Relaxed point defects in Te7O6F30 (P-1)

Each is one defect in a periodic cell, named by the atoms that it adds and removes. Nearby atoms may have rearranged, and its site needn't be the most stable one. Unless it was free, the lattice is the bulk crystal's, which may come from another functional.

One F vacancy (F89O18Te21, charge -1), loosely relaxed in r2SCAN+rVV10:
128
Lattice="7.0042 -4.0001 7.7054 7.0463 8.6576 0.1507 -11.4706 4.5539 7.6365" pbc="T T T"
F 2.793 4.576 1.286
O 1.317 -0.243 1.38
O 5.58 8.551 1.444
Te -2.78 1.114 1.86
F -1.557 2.372 2.433
F 4.39 2.311 2.541
F 1.489 2.534 2.492
F 1.167 6.459 2.662
F 7.103 6.456 2.875
F 4.115 6.312 2.972
Te 8.405 7.709 3.267
F 2.679 0.233 3.607
F 0.066 0.213 3.734
F 1.198 8.86 3.663
F 4.271 9.009 3.689
F -3.032 4.369 3.983
F 5.476 4.401 4.059
F -0.235 4.248 4.2
F 2.881 4.369 4.22
F 8.279 4.274 4.268
Te -4.321 5.54 4.581
Te 4.19 5.577 4.647
F -0.027 6.949 4.899
F -3.017 6.772 5.007
F 8.477 6.996 4.969
F 4.333 -1.877 5.087
F 5.486 6.804 5.108
F 2.885 6.753 5.197
F -4.395 2.095 5.305
F -1.428 2.204 5.268
F 1.154 2.321 5.287
F 7.072 2.253 5.333
F -0.295 10.953 5.338
F 4.137 2.105 5.39
Te -0.189 3.435 5.845
Te 8.332 3.462 5.914
Te -1.641 12.073 5.92
F -7.396 4.618 6.302
O -4.276 4.79 6.324
O -1.555 4.628 6.426
F 1.078 4.655 6.386
O 4.235 4.819 6.4
O 6.964 4.665 6.497
F 9.592 4.684 6.456
F -0.104 -0.123 6.646
F 8.535 0.022 6.631
F 2.928 0.166 6.572
F 1.441 8.81 6.633
F -4.448 8.922 6.61
F 5.538 0.304 6.654
F -1.559 8.495 6.715
F 4.031 8.935 6.678
Te -4.377 1.413 7.015
Te 4.155 1.425 7.099
F -5.761 2.52 7.506
F -0.127 2.613 7.495
F 2.762 2.532 7.584
F 11.252 2.606 7.621
O -3.074 2.678 7.57
F 8.377 2.659 7.57
F -1.549 11.22 7.554
O -4.525 11.33 7.641
Te 6.997 -3.947 7.699
O 5.444 2.708 7.66
Te -2.973 4.589 7.719
O 7.058 -2.125 7.846
Te 5.548 4.617 7.774
O -2.859 6.497 7.839
F 4.124 -2.057 7.919
O 5.646 6.526 7.925
F -5.823 6.57 7.922
F -0.175 6.648 7.913
F -8.821 6.801 7.926
F 2.696 6.588 7.996
F 8.333 6.679 7.983
Te -1.558 7.766 8.401
Te 8.317 -0.53 8.493
Te 6.954 7.792 8.476
F -1.453 0.269 8.814
F 4.162 0.701 8.79
F -5.794 9.318 8.775
F 2.68 9.322 8.844
F 1.139 0.391 8.855
F -2.911 8.903 8.891
F -0.314 9.01 8.927
F -7.034 4.528 9.023
O -4.4 4.544 8.984
O -1.662 4.377 9.094
F 1.494 4.543 9.097
O 4.128 4.569 9.065
O 6.848 4.421 9.172
F 9.953 4.585 9.205
Te -5.773 5.744 9.565
Te 2.761 5.759 9.641
F 2.892 -1.749 10.145
F -4.504 6.956 10.138
F -1.539 7.076 10.107
F 1.419 6.87 10.216
F 3.999 6.992 10.218
F 6.974 7.107 10.184
F -0.31 2.459 10.296
F -2.911 2.395 10.399
F -1.764 11.056 10.405
F -5.911 2.21 10.509
F 5.588 2.429 10.478
F 2.602 2.246 10.589
Te -1.62 3.629 10.852
Te 6.891 3.661 10.912
F -5.709 4.927 11.21
F -0.307 4.842 11.28
F 2.798 4.951 11.289
F -2.906 4.811 11.417
F 5.604 4.83 11.513
F 2.499 8.977 11.718
F -1.683 0.194 11.802
F 1.38 0.331 11.829
F -0.107 8.953 11.847
Te 1.21 10.138 12.351
F -1.518 2.91 12.529
F -4.537 2.718 12.625
F 1.387 2.728 12.812
F 4.155 6.812 13.025
F -1.802 6.915 12.955
F 1.169 6.706 13.067
O -3.037 0.586 14.025
O 1.238 9.339 14.052
F -0.018 4.786 14.259
Te 1.185 6.06 14.797

One interstitial H atom (F90HO18Te21, charge +1), loosely relaxed in r2SCAN+rVV10:
130
Lattice="7.0042 -4.0001 7.7054 7.0463 8.6576 0.1507 -11.4706 4.5539 7.6365" pbc="T T T"
Te 0.007 0.011 0.002
Te 1.419 3.18 0.7
F 2.642 4.443 1.238
O 1.311 -0.19 1.39
O 5.625 8.62 1.434
F -1.549 2.388 2.444
F 1.426 2.506 2.413
F 4.39 2.31 2.519
F 1.178 6.502 2.666
F 4.08 6.308 2.944
F 7.103 6.475 2.862
Te 8.406 7.711 3.283
F 2.667 0.261 3.59
F 0.073 0.224 3.737
F 1.136 8.895 3.652
F 4.291 9 3.662
F -3.023 4.386 3.966
F 5.495 4.426 4.029
F -0.189 4.253 4.209
F 8.37 4.261 4.227
F 2.902 4.353 4.209
Te -4.317 5.543 4.579
Te 4.196 5.584 4.621
F -0.057 6.952 4.907
F -3.021 6.787 4.994
F 8.491 6.997 4.978
F 4.352 -1.857 5.104
F 5.484 6.811 5.09
F 2.887 6.726 5.215
F -4.39 2.102 5.297
F -1.406 2.207 5.262
F 1.176 2.332 5.298
F 7.134 2.262 5.327
F -0.316 10.945 5.335
F 4.121 2.154 5.381
Te -0.181 3.442 5.857
Te 8.423 3.458 5.872
Te -1.636 12.078 5.929
F -7.4 4.626 6.305
O -4.27 4.79 6.318
O -1.54 4.638 6.425
F 1.1 4.646 6.416
O 7.053 4.685 6.437
F 9.673 4.676 6.431
O 4.279 4.798 6.383
F 5.516 0.274 6.541
F 2.863 0.257 6.568
F 1.444 8.819 6.632
F -4.466 8.91 6.603
F -0.15 -0.152 6.655
F 8.419 -0.074 6.724
F -1.565 8.51 6.709
F 4.03 8.939 6.678
Te -4.375 1.425 7.009
Te 4.188 1.416 7.058
F -5.759 2.533 7.5
F -0.108 2.608 7.501
F 8.422 2.671 7.536
O -3.065 2.684 7.568
O 5.467 2.708 7.645
F -1.57 11.246 7.57
F 2.842 2.606 7.659
F 11.263 2.602 7.654
Te -2.966 4.593 7.712
Te 5.655 4.62 7.684
O -4.522 11.314 7.658
O 7.114 -2.081 7.845
O -2.86 6.502 7.829
F 4.145 -2.012 7.924
O 5.611 6.496 7.946
F -8.665 6.626 7.852
F -5.813 6.568 7.92
F -0.171 6.672 7.926
F 2.646 6.609 8.049
F 8.297 6.674 8.003
Te -1.571 7.781 8.396
Te 6.927 7.8 8.498
H 3.415 3.732 8.596
F 4.188 0.7 8.744
F -1.503 0.245 8.829
F -5.818 9.305 8.783
F 2.68 9.335 8.842
F 7.056 0.321 8.876
F 1.111 0.404 8.854
F -2.934 8.911 8.878
F -0.339 9.033 8.933
F -7.022 4.527 9.035
O -4.385 4.544 8.992
O 3.973 4.502 8.981
O -1.654 4.388 9.094
F 1.414 4.595 9.14
O 6.81 4.431 9.167
F 9.988 4.604 9.175
Te 4.221 -2.848 9.567
Te -5.75 5.741 9.564
Te 2.645 5.835 9.708
F 2.882 -1.73 10.149
F -4.505 6.97 10.143
F -1.55 7.088 10.103
F 4.05 6.884 10.216
F 6.944 7.112 10.2
F -0.307 2.463 10.306
F 1.383 6.996 10.303
F -2.912 2.398 10.405
F -1.764 11.083 10.385
F -5.884 2.233 10.519
F 5.582 2.42 10.45
F 2.607 2.262 10.582
Te -1.62 3.636 10.843
Te 6.866 3.654 10.923
F -5.709 4.947 11.222
F -0.31 4.85 11.288
F 2.728 4.972 11.316
F -2.903 4.812 11.436
F 5.537 4.807 11.462
F -1.716 0.217 11.827
F 1.386 0.337 11.815
F 2.539 9.013 11.773
F -0.054 8.966 11.9
Te -5.803 1.526 12.211
F -1.525 2.93 12.534
F -4.513 2.766 12.65
F 1.386 2.73 12.801
F -1.735 6.869 12.949
F 4.12 6.852 13.049
F 1.163 6.733 13.096
O -3.038 0.617 14.061
O 1.278 9.43 14.108
F -0.052 4.794 14.27
Te 1.181 6.044 14.806

One interstitial H atom (F90HO18Te21, charge -1), loosely relaxed in r2SCAN+rVV10:
130
Lattice="7.0042 -4.0001 7.7054 7.0463 8.6576 0.1507 -11.4706 4.5539 7.6365" pbc="T T T"
F 2.607 4.408 1.255
O 5.457 8.624 1.451
O 1.853 -0.172 1.786
F 1.291 2.567 2.401
F -1.651 2.397 2.477
F 4.4 2.267 2.551
F 1.207 6.55 2.71
F 4.126 6.308 2.942
F 7.308 6.6 2.912
Te 1.607 -0.996 3.451
F 1.141 8.94 3.705
F 4.157 9.044 3.735
F 0.304 0.222 3.909
F -2.995 4.397 3.978
F 5.504 4.432 4.041
F 2.938 0.098 4.113
F -0.196 4.292 4.192
F 2.909 4.387 4.197
F 8.27 4.285 4.28
Te -4.316 5.54 4.551
Te 4.213 5.605 4.631
F -0.047 6.992 4.914
F -3.042 6.795 4.993
F 4.397 -1.861 5.108
F 5.512 6.837 5.071
F 2.905 6.777 5.177
F -4.4 2.132 5.3
F -1.378 2.234 5.265
F 7.049 2.273 5.349
F 1.203 2.386 5.283
F 8.471 6.885 5.257
F -0.272 10.936 5.335
F 4.077 2.145 5.441
Te -0.158 3.484 5.837
Te 8.325 3.471 5.928
F -7.331 4.614 6.216
O -4.271 4.804 6.307
O -1.538 4.666 6.403
F 1.094 4.715 6.384
O 4.253 4.85 6.38
O 6.977 4.689 6.509
F 9.619 4.66 6.459
F -4.558 8.691 6.528
F 5.462 0.326 6.622
F 1.446 8.834 6.623
F -0.121 -0.067 6.67
F 8.477 0.032 6.709
F 2.864 0.217 6.707
F -1.592 8.524 6.681
F 4.036 8.965 6.66
Te -4.373 1.437 7
Te 4.131 1.466 7.153
F -5.751 2.544 7.511
F -0.098 2.665 7.488
O -4.626 11.146 7.527
F -1.597 11.336 7.486
F 11.169 2.431 7.578
F 2.757 2.595 7.643
O -3.062 2.703 7.553
F 8.372 2.659 7.575
O 5.445 2.742 7.658
Te -2.957 4.61 7.684
O 7.001 -1.912 7.762
Te 5.548 4.647 7.776
O -2.874 6.516 7.83
F -5.838 6.53 7.925
F -8.78 6.605 7.908
O 5.636 6.557 7.902
F -0.192 6.693 7.884
F 4.015 -1.99 7.959
F 2.666 6.6 7.962
F 8.312 6.729 7.997
Te 8.306 -0.762 8.373
Te -1.58 7.807 8.369
Te 6.924 7.826 8.492
F -5.906 9.14 8.727
F -1.497 0.29 8.814
F 4.173 0.759 8.845
F 2.692 9.346 8.828
F 1.088 0.433 8.897
F 7.055 0.508 8.876
F -2.938 8.937 8.856
F -0.345 9.064 8.885
O -4.376 4.551 8.981
O 4.113 4.599 9.045
O -1.656 4.407 9.07
F -6.995 4.507 9.073
F 1.474 4.559 9.078
H -8.676 4.547 9.23
O 6.839 4.454 9.177
F 9.801 4.65 9.239
Te -5.706 5.754 9.583
Te 2.738 5.781 9.613
Te 11.168 5.799 9.745
F -4.476 6.997 10.143
F -1.549 7.125 10.079
F 2.807 -1.697 10.189
F 1.391 6.888 10.183
F 3.969 7.027 10.172
F 6.934 7.111 10.184
F -0.299 2.476 10.264
F -2.903 2.403 10.352
F -5.904 2.232 10.487
F 5.604 2.454 10.482
F 2.606 2.253 10.564
Te -1.617 3.634 10.814
F -1.604 10.903 10.78
Te 6.88 3.705 10.925
F -5.657 4.942 11.226
F -0.319 4.854 11.255
F 2.78 4.972 11.258
F -2.906 4.806 11.404
F 5.558 4.847 11.498
F -1.526 0.16 11.635
F 2.501 8.976 11.653
F 1.426 0.296 11.787
F -0.079 8.956 11.844
Te -5.802 1.488 12.174
F -1.532 2.911 12.493
F -4.491 2.726 12.561
F 1.344 2.68 12.761
F 4.201 6.817 12.909
F -1.854 6.89 12.934
F 1.042 6.53 12.993
Te -1.664 -0.539 13.346
O -2.997 0.645 13.789
O 1.254 9.39 14.038
F -0.122 4.626 14.228
Te 1.123 5.894 14.735
Te 2.564 9.188 15.454

One interstitial H atom (F90HO18Te21, atomic moments summing to 0.9 μB), loosely relaxed in r2SCAN+rVV10:
130
Lattice="7.0042 -4.0001 7.7054 7.0463 8.6576 0.1507 -11.4706 4.5539 7.6365" pbc="T T T"
Te 0.005 0.006 0.001
Te 1.412 3.182 0.686
F 2.648 4.436 1.207
O 1.317 -0.194 1.382
O 5.63 8.607 1.43
F -1.534 2.372 2.431
F 1.428 2.502 2.396
F 4.38 2.301 2.504
F 1.242 6.452 2.746
F 7.114 6.474 2.842
F 4.099 6.315 2.91
Te 8.408 7.709 3.278
F 2.673 0.257 3.577
F 0.08 0.228 3.723
F 4.311 9.002 3.664
F 1.229 8.869 3.76
F -3.021 4.397 3.964
F 5.49 4.43 3.975
F 2.877 4.373 4.116
F -0.195 4.257 4.212
F 8.44 4.25 4.186
Te -4.316 5.55 4.574
Te 4.183 5.583 4.594
F -0.052 6.955 4.923
F -3.026 6.795 4.998
F 5.48 6.826 5.035
F 8.498 6.994 4.969
F 4.34 -1.882 5.086
F 2.876 6.76 5.149
F -4.381 2.099 5.308
F -1.402 2.223 5.28
F 1.178 2.339 5.294
F 7.174 2.258 5.275
F -0.309 10.951 5.338
F 4.101 2.089 5.365
Te 8.448 3.46 5.846
Te -0.165 3.455 5.862
Te -1.637 12.075 5.924
F -7.405 4.629 6.302
O -4.27 4.793 6.315
O 4.262 4.813 6.315
O -1.537 4.648 6.431
F 9.739 4.646 6.402
F 1.11 4.662 6.416
O 7.115 4.69 6.4
F 5.499 0.176 6.508
F 2.879 0.208 6.556
F -4.472 8.906 6.601
F 8.409 -0.087 6.704
F -0.079 -0.034 6.659
F -1.587 8.525 6.706
F 1.446 8.816 6.654
F 4.041 8.935 6.686
Te -4.363 1.415 7.016
Te 4.212 1.369 7.058
F -5.747 2.531 7.503
F -0.104 2.644 7.517
F 8.463 2.648 7.5
O 5.511 2.601 7.606
O -3.06 2.688 7.57
F -1.564 11.251 7.569
F 2.852 2.539 7.667
F 11.266 2.594 7.67
Te -2.967 4.594 7.706
Te 5.698 4.622 7.686
O -4.518 11.307 7.654
O 7.112 -2.087 7.837
O -2.875 6.506 7.83
F -8.676 6.62 7.835
F 4.154 -2.046 7.913
F -5.821 6.564 7.911
O 5.678 6.593 7.913
F -0.19 6.683 7.903
F 8.356 6.76 7.999
F 2.56 6.609 8.096
Te -1.584 7.785 8.387
Te 6.954 7.862 8.488
F 4.188 0.608 8.737
F -1.456 0.338 8.845
H 3.3 3.714 8.757
F -5.808 9.292 8.784
F 7.056 0.319 8.868
F 1.138 0.46 8.882
F -2.943 8.917 8.878
F -0.354 9.04 8.925
F 2.69 9.345 8.857
F -7.028 4.523 9.02
O -4.395 4.542 8.981
O -1.675 4.4 9.108
O 3.796 4.481 9.136
O 6.987 4.423 9.204
F 1.222 4.644 9.198
F 9.994 4.589 9.184
Te 4.224 -2.858 9.566
Te -5.757 5.738 9.557
Te 2.544 5.807 9.752
F -4.512 6.967 10.128
F -1.56 7.09 10.092
F 2.898 -1.732 10.155
F 3.946 6.882 10.25
F 6.981 7.167 10.198
F -0.319 2.487 10.331
F 1.305 7.025 10.323
F -2.928 2.398 10.4
F -1.759 11.083 10.373
F -5.88 2.223 10.513
F 5.637 2.444 10.46
F 2.589 2.269 10.583
Te -1.65 3.643 10.853
Te 6.947 3.665 10.93
F -5.715 4.936 11.208
F -0.373 4.873 11.338
F -2.953 4.8 11.439
F 2.554 5.021 11.414
F 5.61 4.825 11.472
F -1.722 0.218 11.826
F 1.387 0.339 11.824
F 2.548 9.009 11.772
F -0.041 8.944 11.88
Te -5.805 1.512 12.206
F -1.563 2.923 12.54
F -4.522 2.756 12.645
F 1.379 2.727 12.812
F -1.714 6.852 12.927
F 1.146 6.741 13.11
F 4.121 6.846 13.056
O -3.039 0.611 14.059
O 1.281 9.417 14.101
F -0.053 4.786 14.276
Te 1.178 6.04 14.813

I in place of one Te atom (F90IO18Te20, charge -1), loosely relaxed in r2SCAN+rVV10:
129
Lattice="7.0042 -4.0001 7.7054 7.0463 8.6576 0.1507 -11.4706 4.5539 7.6365" pbc="T T T"
Te 1.403 3.275 0.703
F 2.661 4.506 1.258
O 1.415 -0.194 1.494
O 5.52 8.604 1.526
Te -2.846 1.146 1.916
F 1.431 2.594 2.425
F 4.4 2.285 2.53
F -1.615 2.399 2.497
F 1.215 6.527 2.706
F 7.139 6.48 2.91
F 4.105 6.305 2.967
Te 1.408 -0.947 3.2
F 1.163 8.917 3.688
F 0.103 0.219 3.809
F 2.727 0.226 3.754
F 4.171 9.047 3.756
F -2.983 4.378 3.984
F 5.475 4.412 4.058
F -0.206 4.272 4.212
F 2.886 4.381 4.215
F 8.267 4.285 4.256
Te -4.301 5.523 4.564
Te 4.195 5.592 4.652
F -0.03 6.977 4.908
F 4.315 -1.821 4.991
F -3.021 6.772 5.005
F 8.477 6.977 5.047
F 5.486 6.822 5.107
F 2.885 6.762 5.199
F -4.378 2.099 5.316
F -1.404 2.219 5.284
F 1.176 2.346 5.28
F 7.077 2.27 5.345
F -0.237 10.894 5.323
F 4.12 2.134 5.394
Te -0.168 3.454 5.854
Te 8.334 3.493 5.91
F -7.268 4.564 6.252
O -4.26 4.775 6.311
O -1.534 4.641 6.431
F 1.1 4.67 6.399
F 9.604 4.708 6.436
O 4.235 4.832 6.399
O 6.966 4.688 6.495
F -4.51 8.748 6.549
F -0.113 -0.104 6.648
F 2.905 0.192 6.591
F 5.504 0.312 6.61
F 1.474 8.794 6.637
F 8.47 0.056 6.73
F -1.57 8.487 6.691
F 4.062 8.934 6.678
Te -4.351 1.403 7.017
Te 4.148 1.442 7.1
F -5.735 2.505 7.513
F -0.097 2.624 7.499
F -1.522 11.237 7.515
F 11.253 2.507 7.621
F 2.764 2.559 7.591
O -3.049 2.673 7.57
O 5.447 2.721 7.648
F 8.394 2.69 7.563
O -4.523 11.156 7.632
Te -2.962 4.583 7.708
O 7.102 -1.936 7.845
Te 5.55 4.626 7.776
O -2.862 6.489 7.834
F -5.806 6.517 7.915
O 5.643 6.535 7.919
F -8.677 6.703 7.865
F -0.178 6.652 7.894
F 4.088 -2.018 7.972
F 2.685 6.582 7.985
F 8.331 6.691 7.968
Te -1.564 7.768 8.38
Te 6.953 7.799 8.472
F -5.877 9.159 8.748
F -1.452 0.273 8.819
F 4.158 0.724 8.79
F 2.715 9.309 8.844
F 1.134 0.401 8.853
F 7.095 0.48 8.917
F -2.922 8.897 8.868
F -0.322 9.018 8.893
F -7.019 4.5 9.045
O -4.38 4.521 8.987
O -1.651 4.38 9.088
F 1.489 4.538 9.092
O 4.124 4.57 9.057
O 6.851 4.43 9.17
F 9.874 4.633 9.236
Te -5.75 5.715 9.57
Te 2.757 5.756 9.632
F -4.495 6.94 10.137
F -1.541 7.08 10.088
F 2.831 -1.694 10.18
F 1.412 6.864 10.205
F 3.992 6.993 10.199
F 6.982 7.098 10.171
F -0.296 2.455 10.285
F -5.897 2.229 10.436
F -2.897 2.386 10.38
F 5.608 2.44 10.482
F -1.728 11.035 10.493
F 2.621 2.237 10.576
Te -1.609 3.619 10.835
Te 6.893 3.687 10.919
F -5.687 4.925 11.225
F -0.303 4.832 11.275
F 2.797 4.943 11.276
F -2.893 4.794 11.432
F 5.58 4.838 11.497
F -1.551 0.153 11.718
F -0.146 8.985 11.744
F 2.474 8.989 11.673
F 1.431 0.292 11.791
Te 1.177 10.159 12.285
F -1.518 2.904 12.518
F -4.55 2.729 12.566
F 1.372 2.678 12.779
F -1.818 6.924 12.945
F 4.208 6.816 12.98
F 1.142 6.624 13.055
Te 5.439 8.066 13.567
O -2.929 0.617 13.935
O 1.17 9.415 13.997
F -0.077 4.707 14.229
Te 1.178 5.943 14.777
I -4.463 0.557 15.335

I in place of one Te atom (F180IO36Te41, charge +1), relaxed in r2SCAN+rVV10:
258
Lattice="-4.0407 -0.5882 -15.415 4.4243 -13.2114 -7.7872 -17.0141 -0.069 -0.1464" pbc="T T T"
Te -10.898 -12.691 -21.409
Te -2.422 -12.634 -21.343
F -15.21 -11.401 -20.955
F -6.695 -11.342 -20.874
F -12.246 -11.579 -20.833
F -9.666 -11.455 -20.829
F -3.749 -11.527 -20.755
F -1.147 -11.437 -20.786
F -13.994 -13.608 -19.811
F -10.875 -13.498 -19.76
F -5.453 -13.584 -19.709
F -2.331 -13.472 -19.719
F -8.054 -13.613 -19.553
F 0.435 -13.588 -19.509
F -11.158 -9.467 -19.288
F -16.848 -9.624 -19.157
F -2.648 -9.43 -19.217
F -8.341 -9.582 -19.078
F -13.752 -9.498 -19.144
F -5.244 -9.46 -19.067
Te -12.442 -8.288 -18.696
Te -3.934 -8.253 -18.621
F -16.652 -6.908 -18.449
F -8.142 -6.869 -18.371
F -11.141 -7.057 -18.265
F -13.747 -7.109 -18.164
F -2.634 -7.02 -18.191
F -15.481 -11.545 -18.092
F -5.232 -7.065 -18.084
F -12.517 -11.741 -17.972
F -9.544 -11.62 -18.007
F -6.967 -11.505 -18.012
F -4.003 -11.707 -17.898
F -1.035 -11.587 -17.945
Te -8.303 -10.389 -17.429
Te 0.202 -10.354 -17.354
F -15.538 -9.214 -16.964
O -9.67 -9.194 -16.855
F -7.033 -9.175 -16.887
O -12.401 -9.042 -16.95
O -3.891 -9.005 -16.876
O -1.163 -9.161 -16.784
F -11.134 -13.558 -16.742
F -2.624 -13.52 -16.673
F -15.189 -5.051 -16.71
F -12.591 -4.934 -16.665
F -18.191 -5.364 -16.628
F -9.682 -5.333 -16.557
F -6.695 -5.03 -16.642
F -4.074 -4.855 -16.588
Te -12.492 -12.42 -16.261
Te -3.988 -12.388 -16.185
Te -13.951 -3.8 -16.181
Te -5.476 -3.777 -16.116
F -13.88 -11.31 -15.777
F -8.237 -11.219 -15.786
F -18.217 -2.625 -15.772
F -5.37 -11.271 -15.703
O -11.19 -11.154 -15.701
F 0.269 -11.191 -15.716
F -15.341 -2.684 -15.701
F -9.693 -2.596 -15.71
O -2.68 -11.12 -15.632
Te -11.088 -9.244 -15.572
F -6.822 -2.634 -15.613
O -12.648 -2.53 -15.625
Te -2.581 -9.214 -15.494
O -4.136 -2.46 -15.55
O -10.987 -7.337 -15.431
O -2.475 -7.302 -15.36
F -16.797 -7.22 -15.436
F -8.295 -7.182 -15.359
F -13.936 -7.268 -15.349
F -5.426 -7.225 -15.269
Te -9.682 -6.071 -14.874
Te -1.167 -6.043 -14.8
F -12.492 -13.156 -14.575
F -3.98 -13.122 -14.501
F -13.951 -4.532 -14.497
F -6.987 -13.438 -14.42
F -11.038 -4.932 -14.389
F -16.957 -4.847 -14.419
F -5.423 -4.469 -14.422
F 1.52 -13.405 -14.343
O -12.503 -9.296 -14.28
F -2.529 -4.899 -14.32
F -8.443 -4.815 -14.349
O -9.776 -9.447 -14.187
F -15.137 -9.317 -14.246
F -6.632 -9.277 -14.174
O -3.996 -9.259 -14.206
O -19.767 -0.86 -14.208
F -16.603 -0.689 -14.165
O -13.966 -0.675 -14.199
O -5.434 -0.644 -14.156
O -1.266 -9.414 -14.114
O -11.236 -0.827 -14.108
F -8.066 -0.669 -14.112
Te -13.867 -8.101 -13.708
Te -5.36 -8.068 -13.629
F -9.659 -6.753 -13.164
F -15.204 -6.988 -13.121
F -12.629 -6.872 -13.123
F -4.121 -6.833 -13.053
F -1.151 -6.719 -13.089
F -8.433 -11.386 -12.965
F -6.695 -6.947 -13.049
F -18.411 -2.782 -12.99
F -11.033 -11.431 -12.86
F 0.082 -11.347 -12.891
F -9.888 -2.757 -12.895
F -14.024 -11.615 -12.777
F -2.522 -11.398 -12.796
F -12.495 -2.812 -12.79
F -5.526 -11.589 -12.684
F -15.495 -3.001 -12.679
F -3.991 -2.777 -12.738
F -6.977 -2.969 -12.604
Te -9.729 -10.193 -12.443
Te -1.226 -10.163 -12.365
Te -11.195 -1.58 -12.359
Te -2.697 -1.564 -12.26
F -13.831 -8.915 -12.058
F -8.419 -8.99 -11.99
F -5.323 -8.874 -11.98
F 0.089 -8.96 -11.919
F -11.02 -9.027 -11.84
F -2.511 -8.989 -11.771
F -14.119 -4.881 -11.578
F -5.609 -4.843 -11.508
F -11.306 -4.996 -11.368
F -16.719 -4.909 -11.43
F -8.21 -4.88 -11.359
F -2.798 -4.955 -11.291
Te -13.933 -12.306 -11.09
Te -5.434 -12.29 -10.989
Te -15.404 -3.706 -10.984
Te -6.9 -3.678 -10.905
F -9.651 -10.901 -10.744
F -1.134 -10.868 -10.67
F -11.104 -2.281 -10.665
F -12.634 -11.097 -10.615
F -4.135 -11.058 -10.558
F -14.107 -2.471 -10.553
F -2.606 -2.255 -10.573
F -6.741 -11.112 -10.453
F -16.712 -2.522 -10.458
F -5.595 -2.439 -10.489
F 1.786 -11.084 -10.358
F -8.196 -2.484 -10.383
F -15.478 -7.151 -10.26
F -12.508 -7.037 -10.296
F -9.935 -6.923 -10.3
F -6.971 -7.118 -10.184
F -4.001 -6.998 -10.226
F -1.425 -6.882 -10.228
Te -11.269 -5.802 -9.719
Te -2.762 -5.769 -9.641
O -11.196 -13.225 -9.193
F -8.565 -13.2 -9.238
F -0.027 -13.181 -9.183
O -5.394 -13.042 -9.241
F -9.998 -4.592 -9.175
O -15.363 -4.455 -9.235
O -6.854 -4.422 -9.162
O -2.664 -13.195 -9.149
O 3.137 -13.009 -9.142
O -12.634 -4.61 -9.142
O -4.127 -4.574 -9.069
F -1.492 -4.553 -9.103
F -8.186 -9.056 -8.998
F -14.1 -8.97 -9.029
F -5.591 -8.938 -8.959
F -18.15 -0.464 -9.005
F -11.201 -9.403 -8.924
F -2.679 -9.337 -8.852
F 0.328 -9.023 -8.93
F -9.643 -0.432 -8.93
F -12.65 -0.748 -8.848
F -4.138 -0.714 -8.774
Te -15.462 -7.826 -8.55
Te -6.948 -7.799 -8.474
F -11.204 -6.645 -8.079
F -8.335 -6.688 -7.989
O -14.155 -6.567 -7.989
F -2.694 -6.601 -7.999
F 0.167 -6.65 -7.914
O -5.643 -6.533 -7.918
Te -14.049 -4.655 -7.855
O -12.494 -11.408 -7.799
Te -5.542 -4.626 -7.777
O -3.982 -11.339 -7.724
F -9.809 -11.24 -7.725
O -13.95 -2.75 -7.717
F -6.938 -11.274 -7.638
F -1.29 -11.185 -7.649
F 1.586 -11.247 -7.581
F -16.9 -2.679 -7.633
F -8.392 -2.65 -7.563
O -5.44 -2.716 -7.648
F -11.26 -2.598 -7.646
F -2.75 -2.56 -7.572
Te -11.155 -10.094 -7.229
Te -2.679 -10.07 -7.168
Te -12.642 -1.481 -7.164
Te -4.138 -1.45 -7.088
F -12.555 -9.012 -6.762
F -6.947 -8.537 -6.79
F -4.039 -8.935 -6.684
F -9.935 -8.842 -6.701
F 1.562 -8.506 -6.721
F -14.005 -0.349 -6.676
F -1.441 -8.818 -6.639
O -15.467 -4.708 -6.565
F -5.496 -0.312 -6.607
O -12.74 -4.864 -6.473
F -9.596 -4.695 -6.462
O -6.96 -4.675 -6.494
O -4.228 -4.827 -6.398
F -1.092 -4.657 -6.384
Te -16.832 -3.516 -5.995
Te -8.327 -3.481 -5.92
F -12.627 -2.162 -5.451
F -15.595 -2.282 -5.405
F -4.113 -2.128 -5.376
F -11.398 -6.804 -5.264
F -9.663 -2.364 -5.337
F -1.15 -2.326 -5.257
F -7.085 -2.25 -5.342
F -13.996 -6.849 -5.159
F -2.883 -6.76 -5.184
F -5.489 -6.812 -5.083
F -8.488 -7 -4.977
F 0.022 -6.962 -4.9
Te -12.696 -5.616 -4.728
Te -4.188 -5.581 -4.652
F -11.386 -4.41 -4.282
F -8.289 -4.287 -4.27
F -2.878 -4.371 -4.203
F 0.218 -4.245 -4.192
F -13.983 -4.439 -4.132
F -5.472 -4.403 -4.06
F -17.07 -0.287 -3.842
F -8.575 -0.256 -3.795
F -14.3 -0.395 -3.632
F -5.755 -0.372 -3.588
F -11.176 -0.285 -3.639
F -2.641 -0.258 -3.537
F -15.484 -2.43 -2.567
F -12.882 -2.341 -2.598
F -9.935 -2.527 -2.475
F -6.964 -2.414 -2.519
F -4.384 -2.291 -2.514
F -1.428 -2.466 -2.388
Te -14.208 -1.235 -2.008
Te -5.732 -1.179 -1.939
Te -8.507 -0.035 -0.073
I 0 0 0
